Relaxed crystal structures

Lu3Co2Al3 (Cmcm), relaxed in r2SCAN:
{"group": "Cmcm", "cell": {"a": 4.296, "b": 10.009, "c": 13.954}, "sites": [["Lu", "4c", 0, 0.1126, 0.25], ["Lu", "8f", 0, 0.4123, 0.1091], ["Co", "8f", 0, 0.2888, 0.5869], ["Al", "4c", 0, 0.81, 0.25], ["Al", "8f", 0, 0.1231, 0.0397]]}
